Relaxed structures: In0.625Al0.3125Ga0.0625As/GaAs0.0625Sb0.9375 on InP(001)

Each layer is strained to the substrate's lattice, and an alloy is one quasirandom cell.

A superlattice of the two layers (Al8As26Ga25In15Sb22), relaxed in r2SCAN:
96
Lattice="8.3226 0 0 0 8.3226 0 0 0 36.672" pbc="T T T"
Al 0.007 4.182 0.684
Al 4.155 4.182 0.684
In 4.19 8.305 0.703
In 8.294 8.305 0.703
As 2.081 4.166 2.04
As 6.242 4.257 2.08
As 2.081 0.004 2.214
As 6.242 8.229 2.302
In 2.081 2.123 3.706
In 6.242 2.129 3.688
In 2.081 6.207 3.705
Al 6.242 6.198 3.656
As 4.283 6.221 5.136
As 8.201 6.221 5.136
As 4.166 2.088 5.268
As 8.318 2.088 5.268
In 4.202 4.197 6.782
In 8.282 4.197 6.782
In 4.203 8.275 6.784
In 8.281 8.275 6.784
As 2.081 4.271 8.289
As 2.081 8.21 8.335
As 6.242 4.153 8.403
As 6.242 8.319 8.45
In 2.081 2.107 9.773
Al 6.242 2.105 9.781
Al 2.081 6.21 9.76
Ga 6.242 6.207 9.769
As 4.162 6.141 11.124
As 8.322 6.141 11.124
As 4.276 2.177 11.238
As 8.208 2.177 11.238
Al 4.206 4.197 12.647
Al 8.278 4.197 12.647
In 4.204 8.283 12.644
In 8.28 8.283 12.644
As 2.081 4.174 13.93
As 2.081 0.004 14.129
As 6.242 4.283 14.107
As 6.242 8.207 14.266
In 2.081 2.143 15.596
In 6.242 2.108 15.64
In 2.081 6.196 15.609
Al 6.242 6.22 15.678
As 4.231 6.237 17.127
As 8.253 6.237 17.127
As 0.02 2.087 17.201
As 4.141 2.087 17.201
Ga 4.171 4.179 18.507
Ga 8.313 4.179 18.507
Ga 0.067 8.308 18.546
Ga 4.094 8.308 18.546
As 2.081 8.304 20.008
Sb 2.081 4.184 20.052
Sb 6.242 4.163 20.085
Sb 6.242 8.322 20.065
Ga 2.081 1.979 21.492
Ga 2.081 6.35 21.532
Ga 6.242 2.075 21.632
Ga 6.242 6.248 21.636
Sb 0.033 2.061 23.145
Sb 4.128 2.061 23.145
Sb 0.024 6.264 23.159
Sb 4.137 6.264 23.159
Ga 0.003 0.004 24.743
Ga 4.159 0.004 24.743
Ga 0.02 4.159 24.716
Ga 4.141 4.159 24.716
Sb 2.081 0.001 26.308
Sb 6.242 0.003 26.303
Sb 2.081 4.162 26.315
Sb 6.242 4.161 26.305
Ga 2.081 2.076 27.876
Ga 6.242 2.063 27.896
Ga 2.081 6.248 27.878
Ga 6.242 6.262 27.897
Sb 0.015 2.05 29.461
Sb 4.146 2.05 29.461
Sb 0.016 6.274 29.467
Sb 4.145 6.274 29.467
Ga 0.003 4.159 30.977
Ga 4.158 4.159 30.976
Ga 0.093 0.005 31.11
Ga 4.068 0.005 31.11
Sb 2.081 4.152 32.536
Sb 6.242 4.16 32.53
As 2.081 0.011 32.6
Sb 6.242 0.005 32.601
Ga 2.081 6.31 34.032
Ga 2.081 2.015 34.077
Ga 6.242 2.111 34.137
Ga 6.242 6.216 34.124
Sb 0.024 6.173 35.641
Sb 4.137 6.173 35.641
Sb 0.006 2.151 35.681
Sb 4.155 2.151 35.681
